Relaxed surfaces of LiNiPd2 (P4/mmm)

Miller indices refer to the conventional cell with roughly a = 4.2 Å, c = 2.9 Å. A slab's termination, or an adsorbate's site, needn't be the most stable one. Unless it was free, the lattice is the bulk crystal's, which may come from another functional.

A (111) slab (6 Li, 6 Ni and 12 Pd atoms, net moment 5.3 μB), relaxed in PBEsol with the first 8 atoms held:
24
Lattice="5.0747 0 0 1.5303 4.8385 0 0 0 24.487" pbc="T T F"
Li 2.014 1.475 11.223
Pd 4.551 1.475 11.223
Pd 2.779 3.895 11.223
Ni 5.317 3.895 11.223
Li 0.484 0.354 13.264
Pd 3.021 0.354 13.264
Pd 1.249 2.774 13.264
Ni 3.786 2.774 13.264
Li 5.208 3.815 6.712
Pd 4.291 1.418 7.22
Pd 2.646 3.663 7.22
Ni 1.732 1.268 7.254
Pd 2.839 0.108 9.15
Pd 0.959 2.674 9.15
Ni 0.312 0.228 9.16
Li 3.503 2.566 9.238
Li 5.6 4.102 15.249
Ni 2.186 1.601 15.327
Pd 4.733 1.722 15.337
Pd 3.069 3.994 15.337
Ni 0.766 0.561 17.233
Pd 3.282 0.411 17.267
Pd 1.382 3.005 17.267
Li 3.895 2.853 17.775

A (101) slab (10 Li, 10 Ni and 20 Pd atoms, net moment 8.9 μB), relaxed in PBEsol with the first 12 atoms held:
40
Lattice="5.0747 0 0 0 8.4821 0 0 0 25.9248" pbc="T T F"
Pd 2.295 2.121 11.798
Ni 4.833 2.121 11.798
Pd 2.295 6.362 11.798
Ni 4.833 6.362 11.798
Pd 0.523 0 12.962
Li 3.061 0 12.962
Pd 0.523 4.241 12.962
Li 3.061 4.241 12.962
Ni 1.288 2.121 14.127
Pd 3.826 2.121 14.127
Ni 1.288 6.362 14.127
Pd 3.826 6.362 14.127
Pd 4.245 6.362 7.257
Ni 1.736 6.362 7.36
Li 4.985 0.216 7.963
Li 4.985 4.025 7.963
Pd 2.459 0.057 8.377
Pd 2.459 4.184 8.377
Pd 0.861 2.121 9.44
Ni 3.423 2.121 9.508
Pd 0.634 6.362 9.498
Ni 3.16 6.362 9.466
Li 1.542 4.256 10.64
Pd 4.114 4.253 10.586
Li 1.542 8.467 10.64
Pd 4.114 8.47 10.586
Pd 2.008 0.012 15.339
Li 4.579 0.015 15.285
Pd 2.008 4.229 15.339
Li 4.579 4.226 15.285
Pd 0.413 2.121 16.426
Ni 2.698 6.362 16.417
Ni 2.962 2.121 16.459
Pd 0.186 6.362 16.485
Pd 3.662 4.298 17.548
Pd 3.662 8.425 17.548
Li 1.137 4.457 17.962
Li 1.137 8.266 17.962
Ni 4.385 2.121 18.564
Pd 1.876 2.121 18.668
